Relaxed structures from a DFT study of Ga on Al's site at the threading mixed (a+c) dislocation in AlN (P63mc)

They can include metastable forms and reference structures, such as a clean host or a free molecule. Learned potentials proposed many of the starting structures, and made any amorphous part.

The defect in the perfect supercell (Al335GaN336, charge +2), relaxed in r2SCAN:
672
Lattice="17.088 -18.8346 0 20.1949 18.8346 0 0 0 9.9566" pbc="T T T"
N 17.088 -17.041 1.941
N 15.534 -14.349 1.885
N 18.642 -14.349 1.884
N 21.749 -14.35 1.883
N 10.874 -11.659 1.883
N 13.98 -11.658 1.883
N 17.088 -11.658 1.883
N 20.196 -11.658 1.883
N 23.303 -11.659 1.883
N 9.32 -8.969 1.883
N 12.427 -8.968 1.883
N 15.534 -8.968 1.883
N 18.642 -8.968 1.883
N 21.749 -8.968 1.883
N 24.856 -8.969 1.883
N 7.767 -6.278 1.883
N 10.874 -6.278 1.883
N 13.981 -6.278 1.883
N 17.088 -6.278 1.883
N 20.195 -6.278 1.883
N 23.302 -6.278 1.883
N 26.409 -6.278 1.883
N 29.516 -6.279 1.883
N 6.214 -3.588 1.883
N 9.321 -3.587 1.883
N 12.428 -3.587 1.883
N 15.535 -3.587 1.883
N 18.641 -3.587 1.883
N 21.748 -3.587 1.884
N 24.855 -3.587 1.883
N 27.962 -3.588 1.883
N 31.069 -3.588 1.883
N 1.554 -0.897 1.884
N 4.661 -0.897 1.883
N 7.768 -0.897 1.883
N 10.875 -0.897 1.883
N 13.981 -0.897 1.884
N 17.088 -0.897 1.884
N 20.195 -0.897 1.884
N 23.302 -0.897 1.884
N 26.408 -0.897 1.883
N 29.515 -0.897 1.883
N 32.622 -0.897 1.883
N 35.729 -0.898 1.884
N 3.108 1.793 1.884
N 6.216 1.794 1.883
N 9.322 1.794 1.883
N 12.428 1.794 1.883
N 15.535 1.794 1.884
N 18.642 1.794 1.884
N 21.748 1.794 1.884
N 24.855 1.794 1.883
N 27.961 1.794 1.883
N 31.067 1.794 1.883
N 34.175 1.793 1.885
N 7.768 4.485 1.883
N 10.875 4.485 1.883
N 13.981 4.484 1.884
N 17.088 4.484 1.884
N 20.195 4.484 1.884
N 23.302 4.484 1.884
N 26.408 4.484 1.883
N 29.515 4.485 1.883
N 32.622 4.485 1.883
N 9.321 7.175 1.883
N 12.428 7.175 1.884
N 15.535 7.175 1.884
N 18.641 7.175 1.884
N 21.748 7.175 1.884
N 24.855 7.175 1.884
N 27.962 7.175 1.883
N 10.874 9.866 1.883
N 13.981 9.865 1.883
N 17.088 9.865 1.883
N 20.195 9.865 1.883
N 23.302 9.865 1.883
N 26.409 9.865 1.883
N 15.534 12.555 1.883
N 18.641 12.556 1.883
N 21.748 12.556 1.883
N 24.856 12.555 1.883
N 17.087 15.245 1.883
N 20.195 15.246 1.883
N 23.302 15.245 1.883
Al 13.98 -15.246 2.472
Al 17.088 -15.237 2.483
Al 20.196 -15.246 2.471
Al 12.427 -12.555 2.472
Al 15.534 -12.553 2.471
Al 18.643 -12.553 2.471
Al 21.75 -12.555 2.471
Al 10.874 -9.865 2.471
Al 13.981 -9.864 2.472
Al 17.088 -9.864 2.471
Al 20.196 -9.864 2.472
Al 23.302 -9.865 2.472
Al 26.409 -9.865 2.472
Al 9.321 -7.175 2.472
Al 12.428 -7.174 2.472
Al 15.535 -7.174 2.472
Al 18.642 -7.174 2.472
Al 21.749 -7.174 2.472
Al 24.856 -7.175 2.472
Al 27.962 -7.175 2.472
Al 4.662 -4.486 2.472
Al 7.768 -4.485 2.471
Al 10.875 -4.484 2.472
Al 13.981 -4.484 2.472
Al 17.088 -4.484 2.472
Al 20.195 -4.484 2.472
Al 23.302 -4.484 2.472
Al 26.409 -4.484 2.472
Al 29.515 -4.485 2.472
Al 3.109 -1.796 2.471
Al 6.215 -1.794 2.471
Al 9.322 -1.794 2.472
Al 12.428 -1.794 2.472
Al 15.535 -1.794 2.472
Al 18.642 -1.794 2.472
Al 21.749 -1.793 2.472
Al 24.855 -1.794 2.472
Al 27.962 -1.794 2.472
Al 31.068 -1.795 2.471
Al 34.174 -1.796 2.471
Al 1.562 0.892 2.483
Al 4.664 0.896 2.471
Al 7.769 0.897 2.472
Al 10.875 0.897 2.472
Al 13.982 0.897 2.472
Al 17.088 0.897 2.472
Al 20.195 0.897 2.472
Al 23.302 0.897 2.472
Al 26.408 0.897 2.472
Al 29.514 0.897 2.472
Al 32.62 0.896 2.472
Al 35.722 0.892 2.483
Al 6.215 3.588 2.472
Al 9.322 3.588 2.472
Al 12.428 3.588 2.472
Al 15.535 3.588 2.472
Al 18.642 3.588 2.472
Al 21.748 3.588 2.472
Al 24.855 3.588 2.472
Al 27.962 3.588 2.472
Al 31.068 3.588 2.472
Al 7.768 6.279 2.472
Al 10.875 6.278 2.472
Al 13.981 6.278 2.472
Al 17.088 6.278 2.472
Al 20.195 6.278 2.472
Al 23.302 6.278 2.472
Al 26.409 6.278 2.472
Al 29.515 6.279 2.472
Al 12.428 8.969 2.472
Al 15.535 8.969 2.472
Al 18.642 8.969 2.472
Al 21.749 8.969 2.472
Al 24.856 8.969 2.472
Al 27.962 8.969 2.472
Al 13.981 11.659 2.472
Al 17.088 11.659 2.472
Al 20.195 11.659 2.472
Al 23.302 11.659 2.472
Al 26.409 11.659 2.472
Al 15.534 14.349 2.472
Al 18.641 14.349 2.472
Al 21.749 14.349 2.472
Al 20.195 17.04 2.472
N 13.98 -15.247 4.372
N 17.088 -15.242 4.382
N 20.196 -15.246 4.371
N 12.427 -12.556 4.372
N 15.534 -12.554 4.372
N 18.642 -12.554 4.372
N 21.749 -12.556 4.372
N 10.874 -9.865 4.372
N 13.981 -9.864 4.372
N 17.088 -9.865 4.372
N 20.195 -9.864 4.372
N 23.302 -9.865 4.372
N 26.409 -9.866 4.372
N 9.321 -7.175 4.372
N 12.428 -7.175 4.372
N 15.535 -7.174 4.372
N 18.642 -7.174 4.372
N 21.749 -7.174 4.372
N 24.855 -7.175 4.372
N 27.962 -7.175 4.372
N 4.661 -4.486 4.372
N 7.768 -4.485 4.372
N 10.874 -4.484 4.372
N 13.981 -4.484 4.372
N 17.088 -4.484 4.372
N 20.195 -4.484 4.373
N 23.302 -4.484 4.373
N 26.408 -4.485 4.372
N 29.515 -4.485 4.372
N 3.109 -1.796 4.372
N 6.215 -1.794 4.372
N 9.321 -1.794 4.372
N 12.428 -1.794 4.373
N 15.535 -1.794 4.373
N 18.641 -1.794 4.373
N 21.748 -1.794 4.373
N 24.855 -1.794 4.373
N 27.961 -1.794 4.372
N 31.068 -1.795 4.372
N 34.174 -1.796 4.372
N 1.558 0.894 4.381
N 4.663 0.896 4.372
N 7.769 0.897 4.372
N 10.875 0.897 4.372
N 13.981 0.897 4.373
N 17.088 0.897 4.373
N 20.195 0.897 4.373
N 23.301 0.897 4.373
N 26.408 0.897 4.372
N 29.514 0.896 4.372
N 32.62 0.896 4.372
N 35.725 0.894 4.382
N 6.215 3.588 4.372
N 9.321 3.587 4.372
N 12.428 3.587 4.373
N 15.535 3.587 4.373
N 18.641 3.587 4.373
N 21.748 3.587 4.373
N 24.855 3.587 4.373
N 27.962 3.587 4.372
N 31.068 3.588 4.372
N 7.768 6.278 4.372
N 10.874 6.278 4.373
N 13.981 6.278 4.373
N 17.088 6.278 4.373
N 20.195 6.278 4.373
N 23.302 6.278 4.373
N 26.409 6.278 4.373
N 29.515 6.278 4.372
N 12.428 8.969 4.373
N 15.534 8.968 4.373
N 18.641 8.968 4.373
N 21.748 8.968 4.373
N 24.855 8.968 4.373
N 27.962 8.969 4.372
N 13.981 11.659 4.372
N 17.088 11.659 4.372
N 20.195 11.659 4.372
N 23.302 11.659 4.372
N 26.409 11.659 4.372
N 15.534 14.349 4.372
N 18.641 14.349 4.372
N 21.748 14.349 4.372
N 20.195 17.039 4.372
Al 17.088 -17.041 4.96
Al 15.532 -14.347 4.962
Al 18.645 -14.347 4.961
Al 21.751 -14.349 4.961
Al 10.874 -11.659 4.961
Al 13.98 -11.658 4.96
Al 17.088 -11.658 4.961
Al 20.197 -11.658 4.96
Al 23.303 -11.659 4.961
Al 9.321 -8.969 4.961
Al 12.427 -8.968 4.961
Al 15.535 -8.968 4.961
Al 18.642 -8.968 4.961
Al 21.749 -8.968 4.961
Al 24.856 -8.969 4.961
Al 7.768 -6.279 4.961
Al 10.874 -6.278 4.961
Al 13.981 -6.278 4.961
Al 17.088 -6.278 4.961
Al 20.195 -6.278 4.961
Al 23.302 -6.278 4.961
Al 26.409 -6.278 4.961
Al 29.516 -6.279 4.961
Al 6.215 -3.588 4.961
Al 9.321 -3.588 4.961
Al 12.428 -3.587 4.961
Al 15.535 -3.587 4.961
Al 18.642 -3.587 4.961
Al 21.749 -3.587 4.961
Al 24.855 -3.588 4.961
Al 27.962 -3.588 4.961
Al 31.069 -3.588 4.961
Al 1.555 -0.902 4.961
Al 4.662 -0.898 4.961
Al 7.769 -0.897 4.961
Al 10.875 -0.897 4.961
Al 13.982 -0.897 4.961
Al 17.088 -0.897 4.961
Al 20.195 -0.897 4.961
Al 23.302 -0.897 4.961
Al 26.409 -0.897 4.961
Al 29.515 -0.897 4.961
Al 32.621 -0.898 4.961
Al 35.728 -0.902 4.961
Al 3.112 1.795 4.961
Al 6.217 1.794 4.96
Al 9.322 1.794 4.961
Al 12.428 1.794 4.961
Al 15.535 1.794 4.961
Al 18.642 1.794 4.961
Al 21.748 1.794 4.961
Al 24.855 1.794 4.961
Al 27.961 1.794 4.961
Al 31.067 1.794 4.961
Al 34.172 1.794 4.962
Al 7.769 4.485 4.961
Al 10.875 4.484 4.961
Al 13.982 4.484 4.961
Al 17.088 4.484 4.961
Al 20.195 4.484 4.961
Al 23.302 4.484 4.961
Al 26.409 4.484 4.961
Al 29.515 4.485 4.961
Al 32.621 4.485 4.961
Al 9.322 7.175 4.961
Al 12.428 7.175 4.961
Al 15.535 7.175 4.961
Al 18.642 7.175 4.961
Al 21.749 7.175 4.961
Al 24.855 7.175 4.961
Al 27.962 7.175 4.961
Al 10.874 9.866 4.961
Al 13.981 9.865 4.961
Al 17.088 9.865 4.961
Al 20.195 9.865 4.961
Al 23.302 9.865 4.961
Al 26.409 9.865 4.961
Al 15.534 12.555 4.961
Al 18.642 12.555 4.961
Al 21.749 12.555 4.961
Al 24.856 12.555 4.961
Al 17.087 15.245 4.96
Al 20.195 15.245 4.961
Al 23.303 15.245 4.96
N 17.088 -17.041 6.863
N 15.531 -14.347 6.86
N 18.646 -14.347 6.86
N 21.75 -14.349 6.861
N 10.873 -11.659 6.861
N 13.98 -11.658 6.861
N 17.088 -11.659 6.862
N 20.196 -11.658 6.861
N 23.303 -11.659 6.861
N 9.32 -8.969 6.861
N 12.427 -8.968 6.861
N 15.534 -8.968 6.861
N 18.642 -8.968 6.861
N 21.749 -8.968 6.861
N 24.856 -8.968 6.862
N 7.767 -6.278 6.861
N 10.874 -6.278 6.861
N 13.981 -6.278 6.861
N 17.088 -6.278 6.861
N 20.195 -6.278 6.862
N 23.302 -6.278 6.862
N 26.409 -6.278 6.862
N 29.516 -6.279 6.861
N 6.214 -3.588 6.861
N 9.321 -3.587 6.861
N 12.428 -3.587 6.862
N 15.535 -3.587 6.862
N 18.641 -3.587 6.862
N 21.748 -3.587 6.862
N 24.855 -3.587 6.862
N 27.962 -3.588 6.861
N 31.069 -3.588 6.861
N 1.554 -0.902 6.86
N 4.661 -0.897 6.862
N 7.768 -0.897 6.861
N 10.875 -0.897 6.862
N 13.981 -0.897 6.862
N 17.088 -0.897 6.862
N 20.195 -0.897 6.862
N 23.302 -0.897 6.862
N 26.408 -0.897 6.862
N 29.515 -0.897 6.861
N 32.622 -0.897 6.862
N 35.729 -0.902 6.86
N 3.112 1.796 6.859
N 6.216 1.794 6.861
N 9.322 1.794 6.861
N 12.428 1.794 6.862
N 15.535 1.794 6.862
N 18.642 1.794 6.862
N 21.748 1.794 6.862
N 24.855 1.794 6.862
N 27.961 1.794 6.861
N 31.067 1.794 6.861
N 34.172 1.795 6.86
N 7.768 4.485 6.861
N 10.875 4.485 6.862
N 13.981 4.484 6.862
N 17.088 4.484 6.862
N 20.195 4.484 6.862
N 23.302 4.484 6.862
N 26.408 4.484 6.862
N 29.515 4.485 6.861
N 32.621 4.485 6.862
N 9.321 7.175 6.862
N 12.428 7.175 6.862
N 15.535 7.175 6.862
N 18.641 7.175 6.862
N 21.748 7.175 6.862
N 24.855 7.175 6.862
N 27.962 7.175 6.862
N 10.874 9.866 6.862
N 13.981 9.865 6.862
N 17.088 9.865 6.862
N 20.195 9.865 6.862
N 23.302 9.865 6.862
N 26.409 9.865 6.862
N 15.534 12.555 6.861
N 18.641 12.555 6.861
N 21.748 12.555 6.861
N 24.856 12.555 6.861
N 17.087 15.245 6.861
N 20.195 15.245 6.862
N 23.303 15.245 6.861
Al 17.089 -15.241 7.439
Al 20.197 -15.246 7.449
Al 12.427 -12.555 7.45
Al 15.534 -12.553 7.45
Al 18.643 -12.553 7.45
Al 21.75 -12.555 7.449
Al 10.874 -9.865 7.45
Al 13.981 -9.864 7.45
Al 17.088 -9.864 7.45
Al 20.196 -9.864 7.45
Al 23.303 -9.865 7.45
Al 26.409 -9.865 7.45
Al 9.321 -7.175 7.45
Al 12.428 -7.174 7.45
Al 15.535 -7.174 7.45
Al 18.642 -7.174 7.45
Al 21.749 -7.174 7.45
Al 24.856 -7.175 7.45
Al 27.962 -7.175 7.45
Al 4.662 -4.486 7.45
Al 7.768 -4.485 7.45
Al 10.875 -4.484 7.45
Al 13.981 -4.484 7.45
Al 17.088 -4.484 7.45
Al 26.409 -4.484 7.45
Al 29.515 -4.485 7.45
Al 3.109 -1.797 7.45
Al 6.215 -1.794 7.45
Al 9.322 -1.794 7.45
Al 27.962 -1.794 7.45
Al 31.068 -1.795 7.45
Al 34.174 -1.797 7.45
Al 1.559 0.894 7.439
Al 4.664 0.897 7.45
Al 7.77 0.897 7.45
Al 10.875 0.897 7.45
Al 29.514 0.897 7.45
Al 32.62 0.897 7.45
Al 35.725 0.894 7.439
Al 6.216 3.588 7.45
Al 9.322 3.588 7.45
Al 27.962 3.588 7.45
Al 31.068 3.588 7.45
Al 7.768 6.279 7.45
Al 26.409 6.278 7.45
Al 29.515 6.279 7.45
Al 12.428 8.969 7.45
Al 27.962 8.969 7.45
Al 13.981 11.659 7.45
Al 17.088 11.659 7.45
Al 20.195 11.659 7.45
Al 23.302 11.659 7.45
Al 26.409 11.659 7.45
Al 15.533 14.349 7.45
Al 18.641 14.349 7.45
Al 21.749 14.349 7.45
Al 20.195 17.039 7.45
Al 13.98 -15.246 7.45
Al 20.195 -4.484 7.45
Al 23.302 -4.484 7.45
Al 12.428 -1.794 7.45
Al 15.535 -1.794 7.45
Al 18.642 -1.794 7.45
Al 21.749 -1.793 7.45
Al 24.855 -1.794 7.45
Al 13.982 0.897 7.45
Al 17.088 0.897 7.45
Al 20.195 0.897 7.45
Al 23.302 0.897 7.45
Al 26.408 0.897 7.45
Al 12.428 3.588 7.45
Al 15.535 3.588 7.45
Al 18.642 3.588 7.45
Al 21.748 3.588 7.45
Al 24.855 3.588 7.45
Al 10.875 6.278 7.45
Al 13.981 6.278 7.45
Al 17.088 6.278 7.45
Al 20.195 6.278 7.45
Al 23.302 6.278 7.45
Al 15.535 8.969 7.45
Al 18.642 8.969 7.45
Al 21.749 8.969 7.45
Al 24.856 8.969 7.45
N 17.088 -15.202 9.335
N 1.593 0.874 9.335
N 35.69 0.874 9.335
N 13.98 -15.247 9.352
N 20.196 -15.247 9.352
N 12.427 -12.555 9.35
N 21.749 -12.555 9.35
N 15.532 -12.549 9.351
N 18.645 -12.549 9.35
N 10.874 -9.865 9.351
N 13.98 -9.863 9.35
N 17.088 -9.863 9.35
N 20.196 -9.863 9.35
N 23.302 -9.865 9.351
N 26.409 -9.866 9.351
N 9.321 -7.175 9.351
N 12.427 -7.174 9.35
N 15.535 -7.174 9.35
N 18.642 -7.174 9.351
N 21.749 -7.174 9.351
N 24.855 -7.175 9.351
N 27.962 -7.175 9.351
N 4.662 -4.487 9.35
N 7.768 -4.485 9.35
N 10.874 -4.484 9.351
N 13.981 -4.484 9.351
N 17.088 -4.484 9.351
N 20.195 -4.484 9.351
N 23.302 -4.484 9.351
N 26.408 -4.485 9.351
N 29.515 -4.485 9.351
N 3.111 -1.8 9.351
N 6.216 -1.795 9.35
N 9.322 -1.794 9.351
N 12.428 -1.794 9.351
N 15.535 -1.794 9.351
N 18.641 -1.794 9.351
N 21.748 -1.794 9.351
N 24.855 -1.794 9.351
N 27.961 -1.794 9.351
N 31.067 -1.795 9.35
N 34.171 -1.8 9.35
N 4.668 0.896 9.35
N 7.77 0.896 9.35
N 10.875 0.897 9.351
N 13.982 0.897 9.351
N 17.088 0.897 9.351
N 20.195 0.897 9.351
N 23.301 0.897 9.351
N 26.407 0.897 9.351
N 29.512 0.896 9.35
N 32.615 0.896 9.351
N 6.215 3.588 9.35
N 9.322 3.588 9.351
N 12.428 3.587 9.351
N 15.535 3.587 9.351
N 18.641 3.587 9.351
N 21.748 3.587 9.351
N 24.855 3.587 9.351
N 27.961 3.587 9.351
N 31.068 3.588 9.351
N 7.768 6.279 9.351
N 10.875 6.278 9.351
N 13.981 6.278 9.351
N 17.088 6.278 9.351
N 20.195 6.278 9.351
N 23.302 6.278 9.351
N 26.408 6.278 9.351
N 29.515 6.278 9.351
N 12.428 8.968 9.351
N 15.534 8.968 9.351
N 18.642 8.968 9.351
N 21.748 8.968 9.351
N 24.855 8.968 9.351
N 27.962 8.969 9.351
N 13.98 11.658 9.351
N 17.088 11.659 9.351
N 20.195 11.658 9.351
N 23.302 11.659 9.351
N 26.409 11.658 9.351
N 15.533 14.347 9.35
N 18.641 14.348 9.351
N 21.749 14.349 9.35
N 20.195 17.04 9.352
Ga 17.089 -17.041 9.946
Al 15.529 -14.34 9.94
Al 18.648 -14.34 9.94
Al 21.752 -14.349 9.939
Al 10.873 -11.659 9.939
Al 13.979 -11.655 9.939
Al 17.088 -11.656 9.938
Al 20.198 -11.655 9.939
Al 23.304 -11.659 9.939
Al 9.321 -8.969 9.939
Al 12.427 -8.967 9.939
Al 15.534 -8.967 9.939
Al 18.642 -8.967 9.939
Al 21.75 -8.967 9.939
Al 24.856 -8.969 9.939
Al 7.768 -6.279 9.939
Al 10.874 -6.278 9.939
Al 13.981 -6.278 9.939
Al 17.088 -6.278 9.939
Al 20.195 -6.277 9.939
Al 23.302 -6.278 9.939
Al 26.409 -6.278 9.939
Al 29.516 -6.279 9.939
Al 6.215 -3.589 9.939
Al 9.322 -3.588 9.939
Al 12.428 -3.587 9.939
Al 15.535 -3.587 9.939
Al 18.642 -3.587 9.939
Al 21.749 -3.587 9.939
Al 24.855 -3.588 9.939
Al 27.962 -3.588 9.939
Al 31.068 -3.589 9.939
Al 1.559 -0.907 9.94
Al 4.663 -0.899 9.938
Al 7.769 -0.897 9.939
Al 10.875 -0.897 9.939
Al 13.982 -0.897 9.939
Al 17.088 -0.897 9.939
Al 20.195 -0.897 9.939
Al 23.302 -0.897 9.939
Al 26.408 -0.897 9.939
Al 29.514 -0.898 9.939
Al 32.62 -0.899 9.938
Al 35.724 -0.908 9.94
Al 3.119 1.794 9.94
Al 6.219 1.794 9.939
Al 9.323 1.794 9.939
Al 12.429 1.794 9.939
Al 15.535 1.794 9.939
Al 18.642 1.794 9.94
Al 21.748 1.794 9.939
Al 24.855 1.794 9.939
Al 27.96 1.794 9.939
Al 31.064 1.794 9.939
Al 34.165 1.794 9.94
Al 7.769 4.485 9.939
Al 10.875 4.484 9.939
Al 13.982 4.484 9.939
Al 17.088 4.484 9.939
Al 20.195 4.484 9.94
Al 23.302 4.484 9.939
Al 26.408 4.484 9.939
Al 29.515 4.485 9.939
Al 32.62 4.486 9.939
Al 9.322 7.175 9.939
Al 12.428 7.175 9.939
Al 15.535 7.175 9.939
Al 18.642 7.175 9.939
Al 21.749 7.175 9.939
Al 24.855 7.175 9.939
Al 27.962 7.175 9.939
Al 10.874 9.866 9.939
Al 13.981 9.865 9.939
Al 17.088 9.865 9.939
Al 20.195 9.865 9.939
Al 23.302 9.865 9.939
Al 26.409 9.865 9.939
Al 15.534 12.554 9.939
Al 18.642 12.555 9.939
Al 21.749 12.555 9.939
Al 24.856 12.554 9.939
Al 17.086 15.242 9.939
Al 20.195 15.244 9.939
Al 23.304 15.242 9.939
